Relaxed structures from a DFT study of one Rh atom on free-standing pristine monolayer h-BN, at 2% biaxial tension

They can include metastable forms and reference structures, such as a clean host or a free molecule. Learned potentials proposed many of the starting structures, and made any amorphous part.

A slab (B36N36Rh, net moment 3 μB), relaxed in r2SCAN+rVV10:
73
Lattice="15.2964 0 0 -7.6482 13.247 0 0 0 14" pbc="T T F"
N 13.998 0.748 6
B 12.714 1.49 6.045
N 12.734 2.956 6.048
N -3.83 9.569 6.049
B -5.104 10.303 6.046
N -5.099 11.774 6.042
N 7.652 11.767 6.049
B -6.372 12.507 6.049
N 1.28 0.734 6.066
N 3.821 0.739 6.06
N 6.365 0.74 6.057
N 8.911 0.74 6.057
N 11.455 0.74 6.055
B -0.003 1.492 6.144
B 2.547 1.476 6.068
B 5.092 1.476 6.06
B 7.638 1.477 6.057
B 10.182 1.477 6.055
N 2.542 2.949 6.072
N 5.09 2.948 6.063
N 7.638 2.948 6.058
N 10.186 2.949 6.054
N -0.007 2.969 6.073
B -1.28 3.692 6.056
B 1.266 3.691 6.069
B 3.815 3.684 6.066
B 6.363 3.684 6.06
B 8.912 3.685 6.056
B 11.459 3.689 6.052
N -1.285 5.162 6.053
N 1.267 5.162 6.061
N 3.815 5.156 6.063
N 6.364 5.156 6.061
N 8.913 5.156 6.056
N 11.462 5.159 6.053
B -2.559 5.895 6.052
B -0.008 5.895 6.057
B 2.541 5.894 6.061
B 5.089 5.892 6.062
B 7.638 5.892 6.058
B 10.187 5.893 6.053
N -2.558 7.365 6.052
N -0.009 7.366 6.056
N 2.54 7.364 6.06
N 5.089 7.363 6.062
N 7.639 7.363 6.058
N 10.19 7.363 6.053
B -3.832 8.099 6.051
B -1.283 8.1 6.053
B 1.266 8.1 6.058
B 3.814 8.098 6.061
B 6.364 8.099 6.061
B 8.915 8.097 6.053
N -1.283 9.571 6.053
N 1.264 9.571 6.058
N 3.811 9.567 6.063
N 6.364 9.569 6.066
N 8.918 9.566 6.051
B -2.556 10.306 6.05
B -0.009 10.307 6.055
B 2.538 10.305 6.06
B 5.085 10.303 6.07
B 7.643 10.301 6.055
N -2.555 11.778 6.052
N -0.009 11.779 6.055
N 2.536 11.777 6.058
N 5.075 11.767 6.081
B -3.828 12.514 6.05
B -1.282 12.515 6.055
B 1.264 12.514 6.056
B 3.811 12.508 6.063
B 6.358 12.501 6.146
Rh 14.598 0.426 8

A slab (B36N36Rh, net moment 3 μB), relaxed in r2SCAN+rVV10:
73
Lattice="15.2964 0 0 -7.6482 13.247 0 0 0 14" pbc="T T F"
N 1.278 0.739 5.999
N 3.822 0.731 6.045
N 6.365 0.731 6.05
N 11.454 0.729 6.048
N 13.993 0.726 6.048
B 2.562 1.48 6.042
B 5.094 1.467 6.048
N 3.81 9.56 6.05
B 2.536 10.297 6.048
B 5.083 10.294 6.049
N -0.011 11.769 6.049
N 2.534 11.768 6.046
N 5.078 11.765 6.041
B -1.283 12.505 6.049
B 1.262 12.505 6.048
B 3.807 12.505 6.043
B 6.349 12.501 6.049
N 8.91 0.73 6.05
B -0.02 1.478 6.149
B 7.638 1.467 6.051
B 10.183 1.467 6.051
B 12.728 1.466 6.054
N 2.542 2.945 6.053
N 5.09 2.94 6.051
N 7.637 2.939 6.053
N 10.185 2.939 6.056
N 12.733 2.94 6.065
N -0.014 2.957 6.083
B -1.287 3.68 6.071
B 1.259 3.681 6.063
B 3.817 3.679 6.053
B 6.364 3.676 6.053
B 8.912 3.675 6.056
B 11.461 3.675 6.06
N 3.814 5.149 6.055
N 6.363 5.147 6.056
N 8.912 5.147 6.059
N 11.46 5.147 6.061
N -1.288 5.152 6.062
N 1.264 5.151 6.057
B -2.561 5.884 6.06
B -0.013 5.885 6.059
B 2.538 5.884 6.054
B 5.088 5.883 6.055
B 7.638 5.883 6.058
B 10.186 5.883 6.06
N -2.56 7.354 6.058
N -0.011 7.356 6.056
N 2.538 7.355 6.054
N 5.087 7.354 6.056
N 7.637 7.354 6.061
N 10.187 7.354 6.062
B -3.834 8.088 6.059
B -1.286 8.09 6.056
B 1.263 8.09 6.053
B 3.812 8.089 6.053
B 6.361 8.088 6.058
B 8.912 8.091 6.064
N -3.831 9.557 6.059
N -1.284 9.561 6.054
N 1.263 9.561 6.051
N 6.358 9.558 6.059
N 8.912 9.561 6.071
B -5.104 10.294 6.066
B -2.558 10.295 6.054
B -0.011 10.297 6.051
B 7.633 10.293 6.068
N -5.093 11.757 6.069
N -2.555 11.768 6.05
N 7.624 11.762 6.068
B -6.373 12.492 6.142
B -3.83 12.498 6.052
Rh 0.711 0.382 8

A slab (B36N36Rh, net moment 3 μB), relaxed in r2SCAN+rVV10:
73
Lattice="15.2964 0 0 -7.6482 13.247 0 0 0 14" pbc="T T F"
N 14.037 0.721 6
N 12.758 2.963 6.048
N -1.259 5.163 6.043
B -2.536 5.895 6.046
N -2.534 7.365 6.049
B -3.809 8.098 6.05
B -5.081 10.303 6.05
B 7.667 10.298 6.05
N 7.669 11.769 6.046
B 6.39 12.485 6.043
N 1.31 0.729 6.071
N 3.846 0.736 6.06
N 6.39 0.737 6.06
N 8.933 0.736 6.063
N 11.471 0.731 6.083
B 0.033 1.47 6.144
B 2.572 1.47 6.068
B 5.117 1.473 6.061
B 7.662 1.473 6.061
B 10.208 1.471 6.071
B 12.748 1.475 6.146
N 2.567 2.946 6.072
N 5.115 2.945 6.063
N 7.663 2.945 6.062
N 10.211 2.946 6.066
N 0.017 2.96 6.068
B -1.261 3.695 6.051
B 1.293 3.687 6.07
B 3.84 3.68 6.066
B 6.389 3.681 6.062
B 8.938 3.681 6.061
B 11.485 3.688 6.055
N 1.292 5.158 6.061
N 3.84 5.153 6.063
N 6.389 5.153 6.06
N 8.938 5.154 6.057
N 11.486 5.16 6.051
B 0.017 5.894 6.051
B 2.566 5.891 6.061
B 5.115 5.888 6.06
B 7.664 5.888 6.057
B 10.212 5.891 6.053
N 0.016 7.364 6.053
N 2.565 7.362 6.058
N 5.114 7.36 6.058
N 7.664 7.36 6.055
N 10.213 7.362 6.052
B -1.259 8.099 6.05
B 1.291 8.098 6.055
B 3.84 8.095 6.057
B 6.389 8.094 6.055
B 8.939 8.095 6.052
N -3.807 9.569 6.051
N -1.259 9.569 6.053
N 1.29 9.569 6.055
N 3.838 9.566 6.057
N 6.389 9.566 6.053
N 8.94 9.566 6.051
B -2.533 10.305 6.052
B 0.015 10.305 6.055
B 2.563 10.303 6.056
B 5.112 10.299 6.054
N -5.078 11.773 6.051
N -2.532 11.775 6.055
N 0.015 11.776 6.058
N 2.561 11.773 6.059
N 5.111 11.77 6.054
B -6.348 12.511 6.054
B -3.805 12.511 6.055
B -1.258 12.512 6.057
B 1.288 12.512 6.06
B 3.832 12.513 6.064
Rh 14.059 1.397 8

A slab (B36N36Rh, net moment 3 μB), relaxed in r2SCAN+rVV10:
73
Lattice="15.2964 0 0 -7.6482 13.247 0 0 0 14" pbc="T T F"
N 1.264 0.715 5.999
B 1.264 3.69 6.049
N 1.265 5.159 6.042
B -0.012 5.889 6.046
B 2.541 5.889 6.047
N -0.011 7.36 6.048
N 2.54 7.36 6.048
B -1.285 8.093 6.049
B 1.265 8.094 6.048
N 1.265 9.565 6.05
B -5.106 10.294 6.05
B 7.636 10.294 6.05
N -5.105 11.764 6.048
N 7.634 11.764 6.048
B -6.384 12.48 6.041
N 3.833 0.725 6.076
N 6.369 0.731 6.06
N 8.913 0.732 6.057
N 11.456 0.731 6.059
N 13.993 0.725 6.075
B -0.026 1.468 6.144
B 2.555 1.467 6.146
B 5.095 1.466 6.069
B 7.64 1.468 6.059
B 10.186 1.468 6.058
B 12.731 1.466 6.067
N 5.091 2.941 6.069
N 7.639 2.94 6.061
N 10.187 2.94 6.06
N 12.735 2.941 6.066
N -0.013 2.957 6.056
N 2.542 2.956 6.059
B -1.288 3.682 6.059
B 3.817 3.682 6.062
B 6.364 3.676 6.062
B 8.913 3.676 6.059
B 11.462 3.676 6.06
N 6.364 5.149 6.058
N 8.913 5.148 6.057
N 11.462 5.149 6.057
N -1.287 5.154 6.053
N 3.816 5.154 6.054
B -2.561 5.886 6.053
B 5.09 5.886 6.055
B 7.638 5.883 6.056
B 10.187 5.883 6.055
N -2.56 7.357 6.052
N 5.089 7.357 6.053
N 7.638 7.355 6.054
N 10.187 7.355 6.053
B -3.834 8.091 6.052
B 3.814 8.093 6.05
B 6.363 8.09 6.052
B 8.913 8.09 6.052
N -3.833 9.561 6.051
N -1.284 9.564 6.05
N 3.813 9.564 6.05
N 6.362 9.561 6.052
N 8.913 9.561 6.051
B -2.557 10.298 6.051
B -0.009 10.3 6.051
B 2.539 10.3 6.051
B 5.087 10.298 6.051
N -2.555 11.768 6.053
N -0.008 11.771 6.054
N 2.538 11.771 6.054
N 5.084 11.768 6.053
B -3.825 12.507 6.057
B -1.281 12.507 6.056
B 1.265 12.507 6.055
B 3.811 12.507 6.055
B 6.355 12.507 6.057
Rh 1.268 1.382 8.001

A slab (B36N36Rh, net moment 3 μB), relaxed in r2SCAN+rVV10:
73
Lattice="15.2964 0 0 -7.6482 13.247 0 0 0 14" pbc="T T F"
B 10.182 5.882 6.141
N 10.209 7.337 6.103
N -2.533 7.372 6.133
B 8.938 8.039 6.107
B -3.805 8.075 6.102
N -3.775 9.527 6.089
N 8.968 9.489 6.077
B -5.042 10.229 6.071
B 7.698 10.18 6.148
B -2.506 10.281 6.141
N -5.007 11.674 6.096
B 8.901 3.67 6.243
N 8.908 5.137 6.184
N 11.451 5.184 6.159
B -2.568 5.923 6.169
B 7.635 5.856 6.197
N 7.649 7.321 6.16
N 0.024 7.372 6.238
B 6.376 8.046 6.204
B -1.25 8.099 6.18
N 6.392 9.514 6.214
N -1.233 9.562 6.181
B 0.04 10.301 6.241
N 7.735 11.625 6.225
N -2.497 11.747 6.171
B -3.77 12.466 6.179
B -1.235 12.494 6.23
N 3.853 0.692 6.282
N 6.39 0.716 6.257
N 8.932 0.733 6.317
B 5.108 1.44 6.285
B 7.653 1.459 6.276
N 5.078 2.913 6.324
N 7.632 2.928 6.263
N 10.172 2.955 6.3
B 6.352 3.652 6.279
B 11.424 3.733 6.286
N 3.808 5.118 6.346
N 6.358 5.122 6.255
N -1.297 5.223 6.263
B 0.004 5.911 6.299
B 2.55 5.877 6.334
B 5.086 5.851 6.283
N 5.099 7.325 6.255
N 2.565 7.351 6.289
B 1.302 8.101 6.267
B 3.84 8.079 6.279
N 1.316 9.572 6.275
N 3.855 9.558 6.304
B 2.59 10.311 6.324
B 5.132 10.277 6.317
N 0.044 11.768 6.264
B -6.251 12.381 6.255
B 1.313 12.512 6.329
B 10.19 1.482 6.393
B 3.791 3.638 6.396
N 1.271 5.157 6.386
N 2.603 11.787 6.387
B 2.555 1.394 6.472
N 2.506 2.9 6.528
N 12.674 3.058 6.494
B -1.359 3.812 6.531
N 5.157 11.764 6.483
B 3.87 12.543 6.525
N 1.413 0.523 6.552
N 11.459 0.77 6.607
B 1.251 3.697 6.596
B 6.512 12.263 6.648
N -0.093 3.145 6.879
B 12.575 1.665 6.991
B -0.508 2.001 7.57
Rh -0.053 0.164 7.893
N 13.602 1.381 7.929
